Relaxed structures from a DFT study of the I2 stacking fault on (0001) in a random wurtzite Zn0.917Cd0.083O alloy

They can include metastable forms and reference structures, such as a clean host or a free molecule. Learned potentials proposed many of the starting structures, and made any amorphous part.

The alloy (Cd6O72Zn66), relaxed in r2SCAN:
144
Lattice="9.7976 -5.6567 0 0 11.3133 0 1.6329 -0.9428 15.7834" pbc="T T T"
Zn 8.169 -4.697 0.322
Zn 6.549 -1.942 0.305
Zn 9.798 -1.879 0.305
Cd 4.883 0.947 0.277
Zn 8.228 0.927 0.306
Zn 1.582 0.968 0.33
Zn 3.244 3.808 0.296
Zn 6.572 3.845 0.269
Zn 9.806 3.815 0.335
Zn 4.909 6.586 0.322
Zn 3.241 9.376 0.315
Zn 1.66 6.582 0.377
O 6.547 3.957 2.236
O 8.166 -4.665 2.303
O 6.508 -1.905 2.284
O 9.816 -1.898 2.291
O 8.321 0.86 2.271
O 1.603 0.951 2.308
O 3.28 3.746 2.274
O 9.799 3.816 2.309
O 4.888 6.614 2.304
O 3.242 9.388 2.304
O 4.755 0.845 2.443
O 1.668 6.575 2.356
Zn 9.793 -3.758 2.947
Zn 8.157 -0.996 2.888
Zn 1.652 -0.931 2.923
Zn 9.853 1.929 2.905
Zn 1.651 4.683 2.919
Zn 4.869 4.735 2.915
Zn 8.195 4.777 2.939
Zn 6.517 7.536 2.937
Zn 4.872 -1.03 2.986
Zn 3.201 1.898 2.99
Cd 6.564 1.916 2.985
Zn 3.276 7.532 2.976
O 9.786 -3.773 4.936
O 8 -1.002 4.853
O 1.678 -0.926 4.905
O 9.798 2.077 4.884
O 1.746 4.617 4.888
O 4.885 4.674 4.898
O 8.173 4.751 4.927
O 6.503 7.509 4.929
O 4.883 -0.992 4.977
O 3.264 1.878 4.971
O 3.277 7.524 4.968
O 6.54 1.905 5.164
Zn 9.84 -5.67 5.526
Zn 8.132 -2.848 5.519
Zn 6.501 5.62 5.508
Zn 3.285 0.003 5.574
Zn 6.478 -0.013 5.619
Cd 9.774 0.02 5.588
Zn 1.626 2.786 5.596
Zn 4.864 2.834 5.635
Zn 8.175 2.903 5.636
Zn 3.286 5.632 5.568
Zn 1.67 8.525 5.566
Zn 4.907 8.454 5.617
O 9.959 -5.746 7.496
O 8.177 -2.667 7.484
O 6.393 5.542 7.473
O 3.301 0.009 7.559
O 6.526 0.036 7.602
O 1.607 2.816 7.578
O 4.853 2.815 7.618
O 8.176 2.852 7.618
O 3.21 5.63 7.557
O 1.657 8.456 7.556
O 4.92 8.469 7.621
O 9.794 0.042 7.779
Zn 3.262 -1.868 8.152
Zn 9.81 -1.874 8.24
Zn 6.548 -1.836 8.201
Zn 1.68 0.936 8.21
Zn 4.897 0.943 8.244
Zn 6.498 3.726 8.221
Zn 9.839 3.741 8.211
Zn 3.23 3.76 8.213
Zn 4.856 6.547 8.153
Cd 8.162 6.583 8.183
Zn 8.129 0.979 8.266
Zn 1.658 6.619 8.276
O 3.128 -1.786 10.111
O 4.915 6.411 10.112
O 9.826 -1.902 10.214
O 6.686 -1.794 10.169
O 4.9 0.928 10.23
O 1.605 0.961 10.19
O 8.159 0.982 10.245
O 3.249 3.717 10.19
O 6.53 3.74 10.202
O 9.763 3.801 10.189
O 1.656 6.615 10.276
O 8.15 6.6 10.362
Zn 3.232 0.037 10.828
Zn 9.778 -0.011 10.786
Zn 4.894 2.823 10.825
Zn 3.278 5.585 10.812
Zn 1.593 8.534 10.814
Cd 4.889 8.466 10.808
Zn 9.811 -5.653 10.868
Zn 8.21 -2.813 10.883
Zn 6.549 0.036 10.882
Zn 1.631 2.817 10.864
Zn 8.166 2.853 10.853
Zn 6.532 5.597 10.879
O 9.803 -5.616 12.842
O 9.66 -0.095 12.76
O 3.247 0.027 12.806
O 1.639 2.837 12.848
O 4.922 2.824 12.805
O 8.177 2.847 12.839
O 3.43 5.558 12.77
O 1.636 8.677 12.775
O 8.151 -2.847 12.854
O 6.506 -0.011 12.881
O 6.551 5.637 12.854
O 4.867 8.466 12.989
Zn 4.864 0.958 13.424
Zn 8.155 0.959 13.44
Cd 1.648 6.607 13.431
Zn 6.534 -1.912 13.473
Zn 9.78 -1.922 13.474
Zn 3.267 -1.819 13.513
Zn 1.632 0.955 13.479
Zn 3.295 3.73 13.475
Zn 6.529 3.76 13.468
Zn 9.784 3.83 13.467
Zn 4.941 6.565 13.521
Zn 8.162 6.592 13.47
O 6.533 -2.067 15.431
O 4.731 1.038 15.385
O 8.331 1.036 15.419
O 6.525 3.765 15.449
O 9.842 3.815 15.441
O 3.278 -1.857 15.494
O 9.79 -1.894 15.459
O 1.606 0.965 15.457
O 3.242 3.795 15.457
O 4.9 6.552 15.492
O 8.167 6.557 15.456
O 1.692 6.631 15.613

The alloy (Cd6O72Zn66), relaxed in r2SCAN:
144
Lattice="9.7976 -5.6567 0 0 11.3133 0 -1.6329 -0.9428 15.7803" pbc="T T T"
Zn 8.172 -4.701 0.323
Zn 6.561 -1.94 0.321
Zn 8.232 0.919 0.317
Zn 1.58 0.959 0.342
Cd 4.88 0.954 0.255
Zn 0.006 3.769 0.288
Zn 3.241 3.814 0.322
Zn 6.569 3.854 0.26
Zn 4.91 6.59 0.322
Zn 3.226 9.373 0.294
Zn 1.655 6.579 0.373
Zn 0.007 9.455 0.358
O 6.54 3.987 2.223
O 8.174 -4.671 2.303
O 3.211 -1.929 2.276
O 6.531 -1.887 2.307
O 8.315 0.842 2.285
O 1.609 0.927 2.321
O 0.038 3.73 2.264
O 3.277 3.764 2.306
O 1.663 6.565 2.347
O 4.893 6.637 2.304
O -0.004 9.423 2.339
O 4.75 0.864 2.423
Zn 6.532 -3.772 2.937
Zn 4.846 -1.025 2.912
Zn 8.208 -1.016 2.913
Cd 6.56 1.938 2.941
Zn 1.627 4.684 2.934
Zn 4.876 4.761 2.928
Zn 8.199 4.77 2.935
Zn 1.635 -0.952 2.953
Zn 0.004 1.886 2.955
Zn 3.197 1.901 2.994
Zn 0.055 7.538 2.958
Zn 3.263 7.537 2.954
O 6.526 -3.789 4.928
O 1.623 -0.962 4.944
O 4.743 -1.027 4.878
O 8.285 -1.047 4.884
O 0.011 1.864 4.937
O 1.616 4.678 4.911
O 4.89 4.743 4.917
O 8.205 4.727 4.913
O 3.241 7.515 4.944
O 3.247 1.911 4.98
O 0.014 7.538 4.959
O 6.533 2.074 5.11
Zn 4.88 -2.867 5.535
Zn 3.229 5.627 5.515
Zn 6.558 5.627 5.523
Zn 8.171 -2.889 5.575
Zn 0.019 0 5.572
Zn 3.226 0.018 5.569
Cd 6.514 -0.029 5.638
Zn 1.604 2.828 5.603
Zn 4.839 2.896 5.635
Zn 8.233 2.881 5.627
Zn 0.018 5.646 5.561
Zn 1.645 8.484 5.596
O 4.921 -2.671 7.497
O 3.122 5.553 7.479
O 6.686 5.559 7.493
O 8.147 -2.847 7.561
O 0.038 0.014 7.554
O 3.267 0.056 7.558
O 1.592 2.812 7.585
O 8.205 2.81 7.609
O 4.873 2.854 7.62
O -0.056 5.638 7.553
O 1.662 8.489 7.605
O 6.532 0.033 7.827
Zn 1.586 6.569 8.146
Zn 8.207 -4.727 8.203
Zn 3.292 -1.815 8.182
Zn 1.638 0.947 8.231
Zn 3.212 3.74 8.231
Zn 6.554 3.729 8.202
Zn -0.03 3.76 8.193
Cd 4.896 6.579 8.191
Zn 0.014 9.458 8.173
Zn 6.558 -1.889 8.254
Zn 4.864 0.983 8.27
Zn 8.195 0.963 8.292
O 1.649 6.421 10.107
O -0.127 9.532 10.127
O 8.136 -4.697 10.184
O 6.564 -1.907 10.225
O 3.424 -1.782 10.155
O 1.638 0.931 10.217
O 4.888 0.986 10.249
O -0.014 3.716 10.173
O 3.258 3.746 10.208
O 6.49 3.801 10.184
O 8.19 0.959 10.291
O 4.883 6.603 10.368
Zn -0.031 0.045 10.828
Zn 6.51 -0.01 10.781
Zn 1.625 2.822 10.823
Zn 8.124 2.883 10.807
Zn 0.016 5.583 10.805
Cd 1.636 8.472 10.815
Zn 4.941 -2.808 10.88
Zn 8.171 -2.842 10.863
Zn 3.281 0.04 10.889
Zn 4.897 2.858 10.857
Zn 3.262 5.603 10.88
Zn 6.545 5.659 10.867
O 8.173 -2.821 12.846
O 6.392 -0.095 12.757
O -0.016 0.03 12.803
O 1.656 2.822 12.801
O 4.909 2.849 12.844
O 8.165 3.021 12.769
O 0.165 5.556 12.764
O 6.536 5.696 12.841
O 4.883 -2.846 12.852
O 3.238 -0.009 12.89
O 3.286 5.639 12.855
O 1.601 8.469 12.996
Zn 1.593 0.963 13.433
Zn 4.893 0.961 13.441
Cd 8.179 0.951 13.421
Zn 8.164 -4.705 13.475
Zn 3.271 -1.914 13.482
Zn 6.515 -1.921 13.467
Zn 0.032 3.73 13.473
Zn 3.259 3.762 13.468
Zn 6.52 3.829 13.47
Zn 1.673 6.563 13.515
Zn 4.898 6.594 13.471
Zn -0.007 9.496 13.509
O 8.14 -4.703 15.449
O 3.271 -2.073 15.442
O 1.454 1.046 15.395
O 5.072 1.038 15.423
O 3.251 3.767 15.45
O 6.585 3.809 15.445
O 6.528 -1.896 15.453
O -0.019 3.793 15.451
O 1.632 6.546 15.485
O 4.906 6.561 15.459
O -0.003 9.453 15.489
O -1.578 6.624 15.603

The alloy (Cd6O72Zn66), relaxed in r2SCAN:
144
Lattice="9.7976 -5.6567 0 0 11.3133 0 0 1.8856 15.7805" pbc="T T T"
Cd 4.872 0.945 0.241
Zn 6.561 -1.935 0.325
Zn 8.233 0.919 0.303
Zn 1.581 0.962 0.336
Zn 0.003 3.78 0.311
Zn 3.242 3.811 0.334
Zn 6.569 3.854 0.27
Zn 1.665 6.576 0.345
Zn 4.915 6.59 0.32
Zn 8.172 6.624 0.302
Zn 3.237 9.378 0.318
Zn 0.009 9.461 0.366
O 6.542 3.977 2.238
O 6.531 -1.875 2.311
O 1.6 0.928 2.313
O 8.317 0.85 2.269
O 0.028 3.763 2.294
O 3.28 3.756 2.319
O 1.689 6.554 2.311
O 4.909 6.626 2.301
O 8.175 6.669 2.275
O 3.231 9.392 2.307
O 4.72 0.84 2.403
O 9.792 3.781 2.351
Zn 8.189 -0.987 2.943
Zn 0.003 1.899 2.936
Cd 6.536 1.912 2.903
Zn 4.879 4.757 2.947
Zn 8.193 4.806 2.92
Zn 0.08 7.528 2.903
Zn 3.274 7.524 2.939
Zn 6.537 7.55 2.931
Zn 4.864 -1.02 2.97
Zn 3.189 1.889 2.998
Zn 1.642 4.696 2.953
Zn 1.642 10.37 2.96
O 8.155 -0.953 4.935
O 0.029 1.9 4.913
O 1.641 4.691 4.936
O 4.891 4.726 4.938
O 8.169 4.903 4.89
O 0.137 7.455 4.88
O 3.265 7.507 4.917
O 6.534 7.566 4.919
O 4.879 -0.984 4.963
O 3.23 1.876 4.983
O 1.653 10.367 4.956
O 6.388 1.843 5.064
Zn 8.187 -2.849 5.531
Zn 4.88 8.443 5.532
Zn 3.284 -0.003 5.601
Zn 6.509 -0.039 5.57
Zn 1.622 2.838 5.594
Zn 4.822 2.863 5.62
Cd 8.205 2.864 5.648
Zn 0.006 5.614 5.564
Zn 3.249 5.647 5.581
Zn 6.502 5.698 5.575
Zn 1.673 8.477 5.566
Zn 0.042 11.351 5.568
O 8.315 -2.929 7.498
O 6.546 0.137 7.537
O 4.758 8.364 7.492
O 3.287 -0.003 7.612
O 9.778 -0.013 7.555
O 1.651 2.84 7.57
O 4.876 2.889 7.603
O 3.227 5.63 7.568
O 6.522 5.658 7.565
O 1.583 8.464 7.556
O 0.02 11.278 7.557
O 8.172 2.87 7.833
Cd 6.526 -1.924 8.213
Zn 8.187 0.944 8.249
Zn 1.624 0.959 8.153
Zn 4.918 1.009 8.194
Zn 0.028 3.767 8.209
Zn 4.86 6.54 8.21
Zn 8.183 6.548 8.189
Zn 1.609 6.584 8.185
Zn 3.227 9.39 8.151
Zn 3.245 3.776 8.25
Zn 6.493 3.802 8.271
Zn 0.042 9.449 8.299
O 1.491 1.042 10.11
O 3.282 9.244 10.112
O 9.763 -1.868 10.189
O 8.197 0.924 10.223
O 5.05 1.044 10.168
O 3.261 3.758 10.233
O 1.621 6.543 10.167
O 4.896 6.565 10.19
O 8.119 6.625 10.172
O 6.52 3.814 10.25
O 0.028 9.445 10.294
O 6.515 -1.889 10.387
Cd 3.255 -0.014 10.807
Zn 8.143 2.818 10.782
Zn 1.593 2.864 10.828
Zn 3.26 5.653 10.822
Zn 9.75 5.711 10.811
Zn 1.65 8.407 10.809
Zn 8.178 -2.833 10.873
Zn 6.573 0.02 10.878
Zn 4.91 2.869 10.89
Zn 0.006 5.646 10.86
Zn 6.529 5.683 10.86
Zn 4.893 8.419 10.88
O 8.171 -2.791 12.847
O 6.518 -0.016 12.85
O 8.025 2.735 12.759
O 1.614 2.853 12.805
O 0.01 5.666 12.841
O 3.291 5.652 12.799
O 6.543 5.678 12.845
O 1.799 8.383 12.769
O 0 11.509 12.771
O 4.87 2.819 12.893
O 4.917 8.462 12.855
O 3.231 -0.015 12.988
Zn 3.224 3.792 13.427
Zn 6.524 3.789 13.443
Cd 0.016 9.437 13.42
Zn 6.528 -1.889 13.463
Zn 4.902 0.911 13.475
Zn 8.149 0.906 13.467
Zn 1.628 1.008 13.516
Zn 0.001 3.786 13.476
Zn 1.665 6.554 13.474
Zn 4.892 6.588 13.475
Zn 8.152 6.656 13.476
Zn 3.31 9.396 13.514
O 4.905 0.749 15.434
O 3.086 3.879 15.39
O 6.7 3.868 15.426
O 6.536 -1.917 15.451
O 9.778 -1.86 15.451
O 8.162 0.932 15.451
O 1.637 0.965 15.497
O 1.615 6.613 15.45
O 4.885 6.593 15.456
O 8.217 6.639 15.451
O 3.275 9.384 15.485
O 0.058 9.459 15.604

The alloy (Cd6O72Zn66), relaxed in r2SCAN:
144
Lattice="9.7976 -5.6567 0 0 11.3133 0 -1.6329 0.9428 15.7796" pbc="T T T"
Zn 8.171 -4.701 0.324
Zn 6.554 -1.941 0.316
Cd 4.874 0.944 0.26
Zn 8.233 0.919 0.329
Zn 1.578 0.965 0.327
Zn 0.014 3.77 0.295
Zn 3.242 3.811 0.318
Zn 6.57 3.853 0.266
Zn 4.911 6.586 0.32
Zn 3.236 9.378 0.314
Zn 0.002 9.469 0.349
Zn 1.668 6.574 0.361
O 6.539 3.974 2.228
O 8.17 -4.675 2.305
O 6.522 -1.891 2.3
O 8.326 0.848 2.304
O 1.598 0.943 2.3
O 0.052 3.737 2.274
O 3.275 3.757 2.302
O 1.693 6.561 2.333
O 4.898 6.621 2.3
O 3.232 9.401 2.305
O -0.016 9.455 2.327
O 4.734 0.848 2.425
Zn 8.205 -1.025 2.894
Zn 1.631 -0.93 2.926
Cd 6.544 1.924 2.931
Zn 4.874 4.746 2.931
Zn 6.527 7.538 2.931
Zn 0.089 7.561 2.901
Zn 4.87 -1.018 2.971
Zn -0.003 1.887 2.954
Zn 3.187 1.895 2.988
Zn 1.643 4.691 2.951
Zn 8.179 4.772 2.959
Zn 3.282 7.54 2.953
O 8.203 -1.124 4.854
O 1.623 -0.908 4.903
O -0.007 1.852 4.932
O 1.645 4.697 4.933
O 4.877 4.701 4.909
O 8.143 4.717 4.943
O 6.511 7.518 4.914
O 0.171 7.636 4.874
O 3.301 7.557 4.935
O 4.896 -0.965 4.96
O 3.22 1.886 4.965
O 6.398 1.965 5.094
Zn 6.538 -1.914 5.529
Zn 1.694 6.582 5.544
Zn 4.897 6.57 5.536
Zn 3.224 9.442 5.532
Zn 1.612 0.936 5.588
Zn 4.829 0.917 5.595
Cd 8.222 0.913 5.61
Zn 0.045 3.718 5.578
Zn 3.273 3.759 5.585
Zn 6.504 3.835 5.64
Zn 8.143 6.611 5.551
Zn 0.005 9.473 5.554
O 8.121 -4.679 7.534
O 6.677 -1.78 7.497
O 4.881 6.44 7.504
O 1.64 6.558 7.53
O 3.089 9.525 7.504
O 4.902 0.938 7.587
O 1.6 0.956 7.572
O 3.27 3.727 7.57
O 0.042 3.762 7.564
O 6.543 3.771 7.625
O -0.044 9.445 7.551
O 8.215 0.972 7.793
Zn 1.567 8.444 8.127
Zn -0.049 11.339 8.137
Cd 4.883 -2.807 8.186
Zn 8.202 -2.81 8.195
Zn 6.54 0.04 8.24
Zn 3.246 0.052 8.194
Zn 1.647 2.815 8.229
Zn 4.908 2.82 8.214
Zn 0.043 5.62 8.244
Zn 3.245 5.601 8.201
Zn 6.537 5.656 8.213
Zn 8.167 2.867 8.29
O -0.15 0.102 10.102
O 1.637 8.294 10.095
O 8.134 -2.804 10.183
O 6.546 -0.007 10.222
O 3.4 0.088 10.168
O 1.644 2.807 10.219
O 4.909 2.853 10.206
O 0.011 5.585 10.22
O 3.27 5.62 10.188
O 6.486 5.699 10.193
O 8.174 2.853 10.296
O 4.875 8.492 10.369
Zn -0.034 1.928 10.817
Zn 6.514 1.874 10.816
Zn 1.652 4.692 10.839
Zn 4.901 4.722 10.841
Zn 8.112 4.774 10.817
Zn 0.002 7.467 10.804
Cd 1.604 10.346 10.802
Zn 6.539 -3.754 10.868
Zn 4.932 -0.92 10.884
Zn 8.16 -0.945 10.855
Zn 3.295 1.921 10.874
Zn 3.257 7.479 10.866
O 6.534 -3.729 12.841
O 8.169 -0.932 12.842
O 6.394 1.792 12.78
O -0.017 1.913 12.796
O 1.665 4.705 12.812
O 4.91 4.725 12.83
O 8.165 4.908 12.777
O 0.162 7.447 12.766
O 3.284 7.521 12.845
O 4.885 -0.959 12.856
O 3.245 1.877 12.878
O 1.598 10.355 12.984
Zn 1.597 2.841 13.425
Cd 8.184 2.841 13.439
Zn 8.164 -2.816 13.468
Zn 3.266 -0.028 13.47
Zn 6.515 -0.04 13.481
Zn -0.002 0.069 13.511
Zn 4.889 2.846 13.455
Zn 0.033 5.614 13.461
Zn 3.268 5.647 13.468
Zn 6.514 5.717 13.461
Zn 1.677 8.452 13.512
Zn 4.893 8.479 13.467
O 8.135 -2.813 15.444
O 3.269 -0.188 15.429
O 1.459 2.93 15.386
O 5.07 2.919 15.435
O 3.255 5.65 15.448
O -0.016 5.676 15.441
O 6.577 5.698 15.436
O 0.005 0.023 15.491
O 6.53 -0.01 15.467
O 1.639 8.441 15.483
O 4.905 8.445 15.456
O -1.575 8.512 15.622

The alloy (Cd6O72Zn66), relaxed in r2SCAN:
144
Lattice="9.7976 -5.6567 0 0 11.3133 0 0 -1.8856 15.779" pbc="T T T"
Cd 4.867 0.938 0.243
Zn 8.171 -4.699 0.321
Zn 6.556 -1.942 0.323
Zn 8.234 0.914 0.331
Zn 1.578 0.96 0.325
Zn 0.012 3.772 0.304
Zn 3.24 3.812 0.328
Zn 6.567 3.853 0.265
Zn 4.912 6.589 0.319
Zn 3.236 9.379 0.312
Zn 1.666 6.574 0.356
Zn 0.006 9.468 0.354
O 6.533 3.975 2.231
O 8.174 -4.67 2.304
O 3.233 -1.909 2.298
O 6.524 -1.894 2.306
O 8.328 0.834 2.306
O 1.603 0.933 2.298
O 0.049 3.744 2.281
O 3.276 3.761 2.313
O 9.789 3.798 2.334
O 1.686 6.562 2.326
O 4.898 6.629 2.3
O 4.725 0.837 2.407
Zn 6.531 -3.776 2.939
Zn 8.199 -1.032 2.919
Zn 1.641 -0.934 2.945
Zn 0.009 1.89 2.942
Cd 6.537 1.911 2.898
Zn 4.874 4.759 2.936
Zn 8.181 4.774 2.946
Zn 3.273 7.544 2.939
Zn 0.084 7.558 2.903
Zn 4.869 -1.022 2.976
Zn 3.19 1.89 2.983
Zn 1.64 4.699 2.957
O 6.525 -3.807 4.923
O 8.184 -1.144 4.884
O 1.646 -0.921 4.929
O 0.035 1.868 4.915
O 1.642 4.717 4.939
O 4.876 4.741 4.922
O 8.14 4.724 4.93
O 0.144 7.633 4.876
O 3.267 7.566 4.912
O 4.897 -0.975 4.962
O 3.23 1.889 4.958
O 6.382 1.94 5.057
Zn 8.188 -4.692 5.526
Zn 9.797 3.821 5.54
Zn 4.873 6.621 5.533
Zn 3.246 -1.888 5.573
Zn 6.518 -1.935 5.568
Zn 1.63 0.932 5.596
Zn 4.823 0.903 5.605
Cd 8.201 0.905 5.616
Zn 0.051 3.726 5.585
Zn 3.276 3.765 5.556
Zn 6.499 3.813 5.581
Zn 1.673 6.6 5.56
O 8.311 -4.605 7.494
O 6.516 3.636 7.547
O 3.279 3.738 7.538
O 9.746 3.795 7.528
O 4.739 6.71 7.504
O 3.228 -1.874 7.561
O 6.555 -1.869 7.553
O 1.655 0.93 7.578
O 4.875 0.885 7.6
O 0.053 3.802 7.572
O 1.604 6.604 7.555
O 8.185 0.911 7.801
Zn 3.226 5.621 8.137
Zn 1.582 8.501 8.127
Zn 4.892 -2.754 8.172
Zn 8.205 -2.767 8.186
Zn 0.024 0.005 8.2
Zn 3.25 -0.024 8.245
Zn 1.653 2.808 8.19
Zn 4.879 2.769 8.204
Zn 8.167 2.828 8.243
Cd 6.526 5.701 8.216
Zn 6.506 -0.011 8.261
Zn 0.043 5.642 8.295
O 5.043 -2.727 10.149
O 3.286 5.474 10.103
O 1.478 8.579 10.095
O 9.758 -5.633 10.186
O 8.196 -2.817 10.172
O 3.258 -0.025 10.233
O 6.524 0.021 10.248
O 1.631 2.769 10.173
O 4.898 2.793 10.196
O 8.118 2.874 10.225
O 0.029 5.653 10.296
O 6.514 5.677 10.393
Zn 9.793 -3.768 10.839
Zn 1.583 -0.911 10.822
Zn 8.147 -0.949 10.814
Zn 3.267 1.87 10.822
Zn 9.745 1.925 10.808
Zn 1.661 4.632 10.812
Cd 3.248 7.531 10.791
Zn 6.581 -3.725 10.868
Zn 4.908 -0.907 10.893
Zn 6.528 1.897 10.857
Zn 4.901 4.651 10.873
Zn 8.171 4.731 10.888
O 6.524 -3.781 12.841
O 8.028 -1.039 12.778
O 1.611 -0.919 12.799
O 0.005 1.897 12.827
O 3.291 1.878 12.798
O 6.541 1.897 12.846
O 1.801 4.612 12.77
O 0.001 7.727 12.771
O 4.872 -0.954 12.893
O 4.92 4.692 12.852
O 8.169 4.756 12.858
O 3.233 7.526 12.974
Zn 3.223 0.017 13.422
Cd 0.022 5.663 13.438
Zn 4.902 -2.863 13.467
Zn 8.152 -2.869 13.481
Zn 0.001 0.018 13.472
Zn 6.524 0.014 13.458
Zn 1.664 2.781 13.464
Zn 4.893 2.817 13.469
Zn 8.151 2.884 13.465
Zn 3.313 5.625 13.51
Zn 6.527 5.658 13.465
Zn 1.629 8.548 13.505
O 9.771 -5.638 15.448
O 4.906 -3.025 15.424
O 3.086 0.108 15.385
O 6.703 0.088 15.441
O 1.615 2.845 15.442
O 8.212 2.867 15.442
O 8.163 -2.842 15.464
O 4.883 2.822 15.45
O 3.271 5.613 15.482
O 6.538 5.619 15.455
O 1.638 8.506 15.485
O 0.055 5.683 15.621

The alloy (Cd6O72Zn66), relaxed in r2SCAN:
144
Lattice="9.7976 -5.6567 0 0 11.3133 0 1.6329 0.9428 15.7786" pbc="T T T"
Cd 4.871 0.946 0.241
Zn 6.554 -1.943 0.317
Zn 9.811 -1.885 0.303
Zn 8.232 0.917 0.343
Zn 1.578 0.961 0.331
Zn 3.243 3.814 0.321
Zn 6.568 3.854 0.262
Zn 4.912 6.589 0.32
Zn 8.17 6.611 0.325
Zn 3.234 9.378 0.307
Zn 9.804 3.811 0.355
Zn 1.671 6.577 0.361
O 6.535 3.975 2.224
O 6.518 -1.893 2.302
O 9.848 -1.913 2.285
O 8.325 0.844 2.321
O 1.597 0.936 2.307
O 3.281 3.763 2.304
O 9.793 3.796 2.33
O 1.697 6.57 2.329
O 4.9 6.626 2.3
O 8.168 6.633 2.307
O 3.226 9.399 2.296
O 4.726 0.854 2.405
Zn 9.793 -3.771 2.945
Zn 8.194 -1.032 2.909
Cd 6.533 1.924 2.923
Zn 9.892 1.904 2.906
Zn 1.65 4.703 2.944
Zn 4.878 4.756 2.939
Zn 8.184 4.76 2.948
Zn 6.529 7.538 2.937
Zn 1.638 10.378 2.949
Zn 4.858 -1.011 2.952
Zn 3.185 1.9 2.983
Zn 3.285 7.544 2.959
O 9.782 -3.799 4.925
O 8.17 -1.146 4.877
O 4.866 -0.945 4.932
O 9.978 1.97 4.878
O 1.663 4.727 4.922
O 4.888 4.725 4.921
O 8.158 4.677 4.926
O 6.529 7.515 4.92
O 3.312 7.559 4.938
O 1.642 10.393 4.933
O 3.208 1.904 4.961
O 6.38 1.96 5.087
Zn 6.478 -1.913 5.529
Zn 9.861 -1.92 5.532
Zn 8.153 6.568 5.53
Zn 1.602 0.943 5.575
Zn 4.809 0.923 5.598
Cd 8.214 0.913 5.573
Zn 3.281 3.776 5.58
Zn 6.507 3.829 5.633
Zn 9.817 3.801 5.576
Zn 1.706 6.6 5.575
Zn 4.911 6.591 5.56
Zn 3.243 9.428 5.573
O 6.371 -1.778 7.503
O 9.958 -1.791 7.499
O 8.142 6.442 7.499
O 4.904 6.575 7.541
O 4.855 0.943 7.594
O 1.581 0.96 7.553
O 9.799 3.746 7.571
O 3.307 3.762 7.565
O 6.527 3.753 7.614
O 1.681 6.621 7.566
O 3.22 9.436 7.563
O 8.202 0.948 7.754
Zn 4.845 8.461 8.136
Cd 8.161 -2.806 8.185
Zn 3.21 0.011 8.155
Zn 9.872 0.028 8.242
Zn 6.509 0.058 8.223
Zn 1.682 2.83 8.202
Zn 4.907 2.809 8.231
Zn 3.283 5.636 8.189
Zn 6.504 5.631 8.223
Zn 9.79 5.627 8.194
Zn 1.624 8.483 8.227
Zn 8.164 2.853 8.255
O 3.106 0.091 10.117
O 4.906 8.302 10.101
O 9.844 -0.008 10.22
O 6.662 0.088 10.201
O 1.606 2.845 10.188
O 4.903 2.809 10.227
O 8.171 2.869 10.243
O 3.261 5.597 10.172
O 6.529 5.636 10.205
O 9.745 5.687 10.178
O 1.633 8.486 10.236
O 8.151 -2.817 10.369
Cd 4.864 -0.965 10.817
Zn 3.232 1.918 10.823
Zn 9.775 1.871 10.813
Zn 4.899 4.703 10.821
Zn 3.265 7.47 10.788
Zn 1.568 10.402 10.798
Zn 9.808 -3.767 10.863
Zn 8.215 -0.912 10.877
Zn 6.555 1.927 10.887
Zn 1.646 4.7 10.863
Zn 8.158 4.738 10.86
Zn 6.528 7.496 10.872
O 9.804 -3.734 12.838
O 9.664 1.791 12.778
O 3.247 1.911 12.802
O 1.643 4.722 12.846
O 4.924 4.709 12.798
O 8.175 4.73 12.845
O 3.424 7.447 12.75
O 6.552 7.526 12.849
O 1.63 10.551 12.76
O 8.159 -0.957 12.852
O 6.51 1.88 12.892
O 4.863 -0.959 12.996
Zn 4.858 2.847 13.422
Cd 1.653 8.492 13.448
Zn 8.165 -2.833 13.465
Zn 6.537 -0.031 13.467
Zn 9.786 -0.039 13.484
Zn 3.255 0.064 13.505
Zn 1.631 2.839 13.474
Zn 8.16 2.846 13.456
Zn 3.3 5.619 13.464
Zn 6.526 5.65 13.464
Zn 9.787 5.714 13.463
Zn 4.939 8.449 13.508
O 6.537 -0.191 15.428
O 4.717 2.936 15.385
O 8.341 2.919 15.438
O 3.249 5.678 15.443
O 6.519 5.652 15.445
O 9.847 5.696 15.437
O 8.173 -2.868 15.454
O 3.268 0.024 15.486
O 9.797 -0.01 15.47
O 1.603 2.845 15.451
O 4.905 8.439 15.478
O 1.688 8.51 15.628
